Relaxed structures from a DFT study of one Mo atom on free-standing graphene with a divacancy whose 4 rim atoms are replaced by N and O in turn

They can include metastable forms and reference structures, such as a clean host or a free molecule. Learned potentials proposed many of the starting structures, and made any amorphous part.

A slab (C66MoN2O2), relaxed in r2SCAN+rVV10:
71
Lattice="14.7285 0 0 -7.3642 12.7552 0 0 0 14" pbc="T T F"
C 4.296 6.022 6.445
C 3.067 6.736 6.443
C 3.081 3.926 6.497
C 5.535 3.898 6.507
C 1.859 4.641 6.51
C 4.312 4.613 6.458
C 6.765 4.594 6.546
C 1.838 6.047 6.47
C 5.524 6.71 6.506
C 0.608 6.752 6.527
C 3.051 8.144 6.486
C 0.597 8.162 6.539
C 1.827 8.858 6.526
C 6.748 0.355 6.629
C 4.306 1.795 6.619
C 6.766 1.77 6.603
C 3.092 2.524 6.604
C 5.536 2.484 6.562
C 8.001 2.47 6.63
C 7.993 3.883 6.614
C 0.637 3.953 6.647
C -0.617 6.044 6.611
C 6.753 6.004 6.56
C -1.851 6.753 6.648
C 5.502 8.115 6.573
C 4.281 8.83 6.555
C -0.632 8.872 6.608
C -0.64 10.286 6.632
C 1.826 10.271 6.593
C 0.596 10.985 6.617
C 0.614 12.4 6.638
C 9.216 0.346 6.681
C 4.285 0.372 6.703
C 9.237 1.758 6.696
C 10.458 3.874 6.716
C -0.598 4.644 6.685
C 9.221 4.589 6.662
C 11.667 4.606 6.712
C -3.069 6.027 6.68
C 9.212 6.003 6.672
C 7.978 6.712 6.656
C 10.43 6.729 6.693
C -4.306 8.149 6.734
C 7.959 8.111 6.75
C -1.86 8.167 6.652
C 6.724 8.802 6.725
C -3.097 8.881 6.721
C 4.269 10.231 6.673
C -1.876 10.997 6.69
C 3.055 10.96 6.669
C -1.855 12.409 6.664
C 3.076 12.383 6.739
C 1.876 1.827 6.783
C 10.481 2.452 6.76
C 0.684 2.577 6.783
C -1.823 3.911 6.765
C 9.185 8.844 6.814
C -3.12 10.304 6.761
C 11.68 0.283 6.902
C 11.735 1.729 6.877
C 12.906 2.529 6.894
C -5.543 10.227 6.936
C 6.676 10.176 6.87
C 5.484 10.927 6.861
C -4.374 11.028 6.881
C -4.319 12.473 6.87
N 1.912 0.471 7.028
O -0.552 1.931 7.094
N 5.446 12.287 7.088
O 7.916 10.819 7.178
Mo 0.003 0.008 7.557

A slab (C66MoN2O2), relaxed in r2SCAN+rVV10:
71
Lattice="14.7285 0 0 -7.3642 12.7552 0 0 0 14" pbc="T T F"
O -1.036 1.945 6.075
C 12.819 2.49 6.92
Mo -0.05 0.683 7.237
C 11.645 1.742 7.243
C 11.668 0.322 7.342
C -1.837 3.877 7.281
C 10.435 2.462 7.409
C 10.436 3.887 7.427
C 11.665 4.593 7.42
C 3.075 12.389 7.445
N 5.52 12.408 7.414
C 9.211 0.349 7.495
C 9.211 1.763 7.501
C -0.603 4.562 7.465
C 9.215 4.606 7.499
C -3.069 6.015 7.496
C -0.612 5.994 7.526
C 9.21 6.025 7.518
C -1.84 6.722 7.51
C 7.979 6.743 7.54
C 10.432 6.735 7.52
C -1.848 8.146 7.549
C 7.966 8.149 7.527
C -4.304 8.162 7.542
C 6.739 8.865 7.538
C 9.187 8.877 7.53
C 4.301 10.277 7.515
C 6.722 10.264 7.508
C 3.065 10.971 7.509
C 5.531 11.01 7.481
O 7.938 10.965 7.472
C 6.755 0.351 7.613
C 6.771 1.772 7.622
C 7.992 2.481 7.566
C 7.987 3.898 7.555
C 6.765 4.614 7.6
C 1.841 6.011 7.64
C 4.304 6.034 7.638
C 6.754 6.03 7.578
C 0.609 6.715 7.596
C 3.068 6.729 7.626
C 5.53 6.739 7.596
C 0.605 8.136 7.589
C 3.062 8.147 7.591
C 5.516 8.154 7.567
C 1.834 8.847 7.585
C -3.085 8.872 7.561
C -0.624 8.85 7.575
C 4.295 8.861 7.562
C -5.557 10.279 7.551
C -3.108 10.293 7.607
C -0.629 10.272 7.59
C 1.837 10.266 7.555
C -4.362 11.021 7.635
C -1.862 10.986 7.618
C 0.604 10.977 7.569
C -1.84 12.402 7.648
C 0.616 12.394 7.561
C 4.304 0.367 7.714
C 4.342 1.788 7.736
C 5.559 2.491 7.677
C 0.621 3.848 7.69
C 3.096 3.92 7.743
C 5.542 3.909 7.661
C 1.845 4.593 7.712
C 4.317 4.624 7.685
C -4.31 12.458 7.748
C 3.147 2.515 7.787
N 1.914 0.428 7.92
C 1.952 1.807 7.925
C 0.688 2.439 7.888

A slab (C66MoN2O2, net moment 3 μB), relaxed in r2SCAN+rVV10:
71
Lattice="14.7285 0 0 -7.3642 12.7552 0 0 0 14" pbc="T T F"
C 3.143 2.538 5.711
C 3.097 3.943 5.703
C 1.857 4.633 5.742
C 4.319 4.643 5.726
C 4.264 0.385 5.814
C 6.727 0.362 5.835
C 1.937 1.841 5.76
C 4.329 1.802 5.752
C 6.758 1.781 5.814
C 0.721 2.509 5.83
C 5.549 2.503 5.764
C 0.642 3.9 5.827
C 5.539 3.921 5.757
C 6.762 4.624 5.817
C 1.842 6.044 5.776
C 6.75 6.037 5.842
C 4.304 6.052 5.76
C 0.604 6.736 5.84
C 3.068 6.755 5.772
C 5.527 6.753 5.813
C 0.594 8.151 5.85
C 3.057 8.167 5.812
C 1.822 8.861 5.834
C 4.29 8.875 5.843
C -1.878 12.416 5.841
C 9.188 0.354 5.887
N 1.844 0.474 5.856
C 9.202 1.769 5.898
C 7.984 2.487 5.856
C 7.987 3.905 5.865
C -0.604 4.589 5.95
C 9.214 4.608 5.924
C -0.619 6.006 5.911
C 9.208 6.026 5.933
C -1.851 6.732 5.944
C 7.976 6.745 5.904
C -1.864 8.157 5.924
C 5.511 8.166 5.852
C 7.961 8.151 5.929
C -3.101 8.884 5.938
C -0.639 8.865 5.886
C 6.732 8.873 5.906
C -3.135 10.309 5.917
C -0.653 10.284 5.876
C 1.82 10.275 5.856
C 4.296 10.288 5.882
C 6.732 10.272 5.94
C -4.393 11.038 5.926
C -1.89 10.999 5.881
C 0.585 10.988 5.862
C 3.05 10.976 5.877
C 5.525 11.025 5.932
C 0.592 12.404 5.86
C 3.049 12.389 5.905
C -4.381 12.488 5.87
C 11.645 0.313 5.967
C 11.659 1.749 6.028
C 10.43 2.464 5.957
C -1.819 3.832 6.041
C 10.442 3.884 5.967
C 11.676 4.577 5.991
C -3.066 6.008 5.966
C 10.431 6.732 5.956
C -4.31 8.159 5.954
C 9.18 8.868 5.957
C -5.578 10.274 5.96
O 7.937 10.94 5.986
N 5.487 12.408 5.977
C 12.892 2.41 6.14
Mo -0.312 0.957 6.624
O -0.234 0.993 8.297

A slab (C66MoN2O2), relaxed in r2SCAN+rVV10:
71
Lattice="14.7285 0 0 -7.3642 12.7552 0 0 0 14" pbc="T T F"
C 4.298 6.008 6.445
C 3.068 6.723 6.445
C 3.083 3.913 6.526
C 5.537 3.885 6.522
C 1.861 4.628 6.54
C 4.313 4.6 6.475
C 6.767 4.581 6.548
C 1.84 6.034 6.489
C 6.755 5.991 6.544
C 0.611 6.74 6.545
C 5.526 6.697 6.488
C 0.599 8.15 6.548
C 3.053 8.131 6.474
C 5.505 8.103 6.538
C 1.83 8.846 6.521
C 4.283 8.818 6.525
C 6.75 0.343 6.644
C 4.308 1.783 6.648
C 6.768 1.758 6.62
C 3.095 2.512 6.638
C 5.538 2.472 6.585
C 8.004 2.458 6.64
C 7.996 3.871 6.618
C -0.614 6.032 6.634
C 7.98 6.699 6.633
C -0.63 8.86 6.618
C 4.272 10.219 6.637
C -0.637 10.273 6.64
C 1.828 10.259 6.584
C 3.058 10.948 6.647
C 0.598 10.973 6.62
C 0.616 12.388 6.644
C 9.218 0.334 6.681
C 4.288 0.36 6.725
C 9.24 1.746 6.7
C 0.64 3.941 6.682
C 10.46 3.862 6.721
C -0.596 4.632 6.714
C 9.223 4.576 6.661
C 11.67 4.594 6.723
C -3.066 6.014 6.687
C 9.214 5.991 6.661
C -1.848 6.74 6.661
C 10.433 6.716 6.686
C -4.303 8.137 6.722
C 7.962 8.099 6.713
C -1.857 8.155 6.661
C 6.727 8.79 6.681
C -3.094 8.869 6.721
C -1.873 10.985 6.701
C -1.852 12.397 6.681
C 3.079 12.371 6.724
C 1.879 1.816 6.819
C 10.484 2.44 6.764
C 0.687 2.566 6.822
C -1.821 3.899 6.787
C 9.187 8.832 6.787
C 6.68 10.165 6.821
C -3.117 10.291 6.764
C 5.487 10.915 6.817
C 11.683 0.271 6.886
C 11.737 1.716 6.879
C 12.908 2.516 6.913
C -5.541 10.215 6.912
C -4.371 11.015 6.879
C -4.317 12.46 6.887
N 1.915 0.458 7.055
O -0.551 1.921 7.131
O 7.917 10.81 7.131
N 5.451 12.273 7.054
Mo 7.365 12.743 7.555

A slab (C66MoN2O2, net moment 2 μB), relaxed in r2SCAN+rVV10:
71
Lattice="14.7285 0 0 -7.3642 12.7552 0 0 0 14" pbc="T T F"
Mo 14.72 0.001 6.448
O -0.558 1.946 6.826
N 1.913 0.478 6.91
O 7.912 10.834 6.911
N 5.447 12.295 6.981
C 11.679 0.294 7.142
C 11.733 1.739 7.132
C 1.876 1.839 7.134
C 12.903 2.539 7.073
C 0.683 2.59 7.126
C -5.546 10.238 7.118
C -4.375 11.037 7.132
C -4.321 12.482 7.099
C -1.825 3.922 7.194
C 6.675 10.189 7.223
C 5.483 10.939 7.225
C 4.284 0.384 7.26
C 9.214 0.357 7.348
C 4.304 1.807 7.324
C 9.236 1.769 7.324
C 3.091 2.536 7.317
C 10.48 2.463 7.254
C 10.457 3.885 7.297
C 0.636 3.965 7.268
C 11.666 4.617 7.282
C -0.6 4.656 7.25
C -3.07 6.037 7.324
C -0.618 6.055 7.346
C 10.429 6.74 7.342
C -1.852 6.764 7.34
C 7.959 8.123 7.332
C -4.307 8.16 7.308
C -3.098 8.892 7.301
C 9.183 8.855 7.253
C -3.122 10.314 7.251
C -1.877 11.008 7.313
C -1.856 12.421 7.323
C 3.075 12.394 7.31
C 6.746 0.366 7.368
C 6.764 1.781 7.386
C 5.534 2.495 7.403
C 8 2.481 7.378
C 3.079 3.937 7.431
C 7.992 3.894 7.404
C 9.22 4.599 7.366
C 1.858 4.652 7.414
C 9.211 6.014 7.373
C 7.977 6.723 7.407
C 0.607 6.763 7.438
C -1.861 8.178 7.351
C 6.723 8.814 7.364
C -0.634 8.883 7.396
C 4.267 10.243 7.404
C -0.642 10.297 7.38
C 1.823 10.283 7.448
C 0.594 10.997 7.408
C 3.054 10.972 7.392
C 0.612 12.411 7.382
C 5.532 3.909 7.47
C 4.309 4.623 7.504
C 6.763 4.604 7.467
C 6.751 6.014 7.483
C 1.836 6.056 7.485
C 3.064 6.745 7.55
C 5.522 6.72 7.534
C 5.501 8.126 7.498
C 0.595 8.172 7.458
C 3.048 8.153 7.544
C 4.279 8.84 7.51
C 1.825 8.868 7.498
C 4.293 6.031 7.552
